Relaxed structures: Fd-3m ZnRh2O4(100) on Pm-3m RbCaF3(100)

1 cell of ZnRh2O4(100) on 2 of RbCaF3(100), with [01-1] along [011]; the film is strained by +4.3% and +4.3% in the plane and −5.1% along its normal. The learned potential PET-MAD placed the film on the substrate, for up to three pairs of terminations. DFT then relaxed up to 6 Å on each side of the interface, with the rest of the substrate held and the rest of the film rigid, and the same atoms of each slab alone.

The interface (10 Ca, 30 F, 44 O, 10 Rb, 22 Rh and 11 Zn atoms), relaxed in r2SCAN+rVV10:
127
Lattice="4.4376 4.4376 0 -4.4376 4.4376 0 0 0 57.6" pbc="T T F"
F -2.22 2.223 6.546
F 2.217 2.223 6.546
Rb -0.002 4.436 6.766
Rb 4.436 4.436 6.766
Ca 2.214 2.217 8.749
Ca 2.214 6.655 8.749
F -0.004 2.214 8.782
F -2.224 4.437 8.786
F 2.213 4.437 8.786
F -0.004 6.652 8.782
F -2.218 2.222 10.981
F 2.219 2.222 10.981
Rb -0.006 4.434 11.012
Rb 4.432 4.434 11.012
Ca -2.219 2.219 13.197
F 0 2.219 13.197
Ca 2.219 2.219 13.197
F -2.219 4.438 13.197
F 2.219 4.438 13.197
F 0 6.657 13.197
Rb 0 0 15.416
F -2.219 2.219 15.416
F 2.219 2.219 15.416
Rb 0 4.438 15.416
Ca -2.219 2.219 17.634
F 0 2.219 17.634
Ca 2.219 2.219 17.634
F -2.219 4.438 17.634
F 2.219 4.438 17.634
F 0 6.657 17.634
Rb 0 0 19.853
F -2.219 2.219 19.853
F 2.219 2.219 19.853
Rb 0 4.438 19.853
Ca -2.219 2.219 22.072
F 0 2.219 22.072
Ca 2.219 2.219 22.072
F -2.219 4.438 22.072
F 2.219 4.438 22.072
F 0 6.657 22.072
Rb 0.001 0.009 24.23
F -2.013 2.224 24.292
F 2.004 2.257 24.277
Rb 0.001 4.398 24.251
F 0.013 6.52 26.17
F -2.381 4.452 26.272
F 2.439 4.466 26.325
Ca -2.131 6.665 26.453
Ca 2.147 6.669 26.477
F 0.011 2.551 26.791
O 1.902 2.271 28.769
Rh 0.021 2.388 28.821
O -1.826 2.181 28.875
Zn -1.373 7.271 30.098
O 0.161 6.313 30.735
Rh 2.247 6.498 30.741
O -0.108 2.167 30.827
Rh -0.002 4.172 30.788
O 2.078 4.414 30.752
O -1.998 4.024 31.067
Zn -3.272 5.304 31.781
O -2.082 6.675 32.722
O -0.173 8.589 32.746
Rh 2.207 4.316 32.77
O 0.15 4.483 32.799
O 2.045 6.361 32.812
Rh -0.005 6.52 32.771
Zn -1.158 3.218 33.735
O 0.115 1.965 34.764
O 2.335 4.184 34.791
O -2.38 4.473 34.764
Rh -2.241 6.546 34.778
O -0.161 6.691 34.792
Rh -0.023 8.765 34.777
Zn 1.087 5.437 35.786
Rh -0.023 2.111 36.796
O -2.097 2.25 36.783
O -0.168 4.191 36.783
Rh -2.241 4.33 36.796
O -4.317 4.468 36.809
O -2.387 6.409 36.81
Zn -1.131 7.658 37.805
O -0.161 2.253 38.829
O -2.103 4.184 38.828
Rh -0.023 4.327 38.813
O 2.058 4.473 38.801
O 0.115 6.402 38.801
Rh 2.196 6.546 38.814
Zn -3.351 5.437 39.823
Rh 2.196 4.33 40.832
O 0.121 4.468 40.845
O 2.05 6.409 40.847
Rh -0.023 6.548 40.833
O -2.097 6.687 40.82
O -0.168 8.629 40.819
Zn -1.131 3.22 41.842
O 0.115 1.965 42.837
O -2.38 4.473 42.838
Rh -0.023 8.765 42.85
O 2.335 4.184 42.864
Rh -2.241 6.546 42.851
O -0.161 6.691 42.865
Zn 1.087 5.437 43.86
Rh -0.023 2.111 44.869
O -2.097 2.25 44.856
O -0.168 4.191 44.856
Rh -2.241 4.33 44.869
O -4.317 4.468 44.882
O -2.387 6.409 44.884
Zn -1.138 7.678 45.894
O 2.031 4.487 46.844
O 0.138 6.384 46.841
O -0.187 2.262 46.899
O -2.108 4.178 46.909
Rh -0.026 4.328 46.877
Rh 2.182 6.539 46.884
Zn -3.497 5.337 47.858
O -0.272 8.537 48.71
O -2.145 6.635 48.825
Rh 2.17 4.271 48.928
O 0.074 4.453 48.887
O 1.985 6.383 48.933
Rh -0.126 6.534 48.879
Zn -1.459 3.435 49.676
O 2.261 3.783 50.775
Rh -1.923 6.409 50.812
O -1.958 4.592 51.047

The strained slab of Fd-3m ZnRh2O4(100) alone (44 O, 22 Rh and 11 Zn atoms), relaxed in r2SCAN+rVV10:
77
Lattice="4.4376 4.4376 0 -4.4376 4.4376 0 0 0 35.84" pbc="T T F"
O 1.885 2.395 6.739
Rh 0.052 2.407 6.925
O -1.778 2.161 6.967
Zn -1.357 7.229 8.105
O 2.098 4.38 8.847
O 0.164 6.292 8.824
Rh 2.259 6.468 8.816
O -0.088 2.144 8.895
Rh 0.013 4.157 8.889
O -1.99 4.008 9.129
Zn -3.242 5.264 9.903
O -2.079 6.653 10.821
O -0.166 8.573 10.842
Rh 2.213 4.294 10.863
O 0.154 4.465 10.898
O 2.049 6.341 10.909
Rh 0 6.502 10.863
Zn -1.156 3.191 11.839
O 0.119 1.942 12.86
O 2.339 4.161 12.887
O -2.376 4.45 12.861
Rh -2.237 6.524 12.874
O -0.157 6.668 12.889
Rh -0.018 8.743 12.873
Zn 1.091 5.415 13.883
Rh -0.019 2.088 14.892
O -2.093 2.227 14.879
O -0.164 4.169 14.879
Rh -2.237 4.308 14.892
O -4.313 4.446 14.905
O -2.383 6.387 14.907
Zn -1.127 7.635 15.902
O -0.156 2.231 16.925
O -2.099 4.161 16.924
Rh -0.018 4.305 16.91
O 2.062 4.45 16.897
O 0.119 6.38 16.897
Rh 2.2 6.524 16.911
Zn -3.346 5.415 17.919
Rh 2.2 4.308 18.929
O 0.125 4.446 18.942
O 2.055 6.387 18.943
Rh -0.019 6.526 18.929
O -2.093 6.665 18.916
O -0.164 8.606 18.916
Zn -1.127 3.198 19.938
O 0.119 1.942 20.934
O -2.376 4.45 20.934
Rh -2.237 6.524 20.947
Rh -0.018 8.743 20.946
O 2.339 4.161 20.96
O -0.157 6.668 20.962
Zn 1.091 5.415 21.956
Rh -0.019 2.088 22.966
O -2.093 2.227 22.953
O -0.164 4.169 22.952
Rh -2.237 4.308 22.965
O -4.313 4.446 22.978
O -2.383 6.387 22.98
Zn -1.134 7.655 23.99
O 2.035 4.465 24.94
O 0.142 6.362 24.937
O -0.183 2.24 24.995
O -2.104 4.156 25.005
Rh -0.022 4.305 24.974
Rh 2.186 6.517 24.981
Zn -3.493 5.315 25.954
O -0.268 8.515 26.806
O -2.141 6.612 26.921
Rh 2.174 4.248 27.025
O 0.078 4.431 26.983
O 1.989 6.36 27.029
Rh -0.122 6.512 26.975
Zn -1.454 3.413 27.773
O 2.265 3.761 28.871
Rh -1.919 6.387 28.908
O -1.954 4.57 29.143

The interface (10 Ca, 30 F, 44 O, 10 Rb, 22 Rh and 11 Zn atoms), relaxed in r2SCAN+rVV10:
127
Lattice="4.4376 4.4376 0 -4.4376 4.4376 0 0 0 57.6" pbc="T T F"
F -0.003 2.216 6.729
Ca 2.216 2.218 6.734
F -2.227 4.437 6.724
F 2.211 4.437 6.724
F -0.003 6.654 6.729
Ca 2.216 6.655 6.734
F -2.218 2.219 8.892
Rb -0.003 4.438 8.871
Rb 4.434 4.438 8.871
F -2.218 6.656 8.892
Ca -2.219 2.219 11.114
F 0 2.219 11.114
Ca 2.219 2.219 11.114
F -2.219 4.438 11.114
F 2.219 4.438 11.114
F 0 6.657 11.114
Rb 0 0 13.333
F -2.219 2.219 13.333
F 2.219 2.219 13.333
Rb 0 4.438 13.333
Ca -2.219 2.219 15.552
F 0 2.219 15.552
Ca 2.219 2.219 15.552
F -2.219 4.438 15.552
F 2.219 4.438 15.552
F 0 6.657 15.552
Rb 0 0 17.771
F -2.219 2.219 17.771
F 2.219 2.219 17.771
Rb 0 4.438 17.771
Ca -2.219 2.219 19.989
F 0 2.219 19.989
Ca 2.219 2.219 19.989
F -2.219 4.438 19.989
F 2.219 4.438 19.989
F 0 6.657 19.989
Rb -4.411 4.435 22.181
Rb -0.011 4.444 22.173
F -2.185 6.586 22.222
F 2.155 6.709 22.192
F -0.016 2.44 24.312
F 2.49 4.423 24.322
Ca 2.215 6.619 24.375
F -2.462 4.402 24.507
F 0.004 6.349 24.467
Ca -2.23 6.637 24.48
Rb -0.055 4.27 26.539
F -2.214 2.277 26.625
Rb -0.02 8.625 26.619
F 2.178 2.498 26.657
O -0.306 1.836 28.513
Rh 2.268 6.415 28.619
O 0.439 6.126 28.685
Zn 0.91 2.318 29.825
O -0.076 3.922 30.546
O -2.006 5.83 30.535
Rh 0.083 6.012 30.544
Rh -2.164 3.695 30.591
O 2.164 6.124 30.619
O 0.267 7.991 30.837
Zn 3.442 4.827 31.586
O 0.193 1.756 32.526
O 2.103 3.673 32.548
Rh 0.046 3.832 32.568
O -2.013 4.003 32.603
O -0.117 5.881 32.62
Rh -2.169 6.041 32.571
Zn 1.118 7.172 33.543
Rh 0.035 1.629 34.578
O 0.174 3.704 34.591
Rh 2.254 3.848 34.577
O 2.392 5.923 34.565
O -2.322 6.211 34.593
O -0.103 8.43 34.565
Zn -1.074 4.957 35.587
O -0.11 1.492 36.611
O -2.329 3.712 36.583
O 2.398 3.988 36.609
Rh 2.253 6.069 36.597
O 0.179 6.208 36.584
Rh 0.035 8.288 36.596
Zn 1.145 2.74 37.606
Rh -2.183 3.848 38.614
O -0.103 3.993 38.602
O -2.046 5.923 38.601
Rh 0.035 6.066 38.615
O 2.116 6.211 38.629
O 0.174 8.142 38.628
Zn 3.364 4.957 39.623
O 0.179 1.77 40.62
O 2.108 3.712 40.62
Rh 0.035 3.85 40.633
O -2.04 3.988 40.646
O -0.111 5.93 40.648
Rh -2.184 6.069 40.633
Zn 1.145 7.178 41.642
O 2.392 5.923 42.638
O -0.103 8.43 42.638
Rh 0.035 1.629 42.651
O 0.174 3.704 42.665
Rh 2.254 3.848 42.65
O -2.322 6.211 42.666
Zn -1.074 4.957 43.66
O -0.11 1.492 44.684
O -2.329 3.712 44.657
O 2.398 3.988 44.682
Rh 2.253 6.069 44.67
O 0.179 6.208 44.657
Rh 0.035 8.288 44.67
Zn 1.139 2.76 45.694
O -0.13 4.008 46.644
O -2.023 5.904 46.641
Rh -2.187 3.848 46.678
Rh 0.021 6.059 46.685
O 2.09 6.22 46.7
O 0.168 8.136 46.709
Zn 3.217 4.858 47.658
O 2.004 3.62 48.51
O 0.131 1.717 48.625
Rh 0.009 3.791 48.729
O -2.087 3.974 48.687
O -0.176 5.903 48.733
Rh -2.287 6.054 48.679
Zn 0.818 7.393 49.477
Rh 0.354 1.492 50.613
O 0.1 3.303 50.575
O 0.319 8.55 50.847
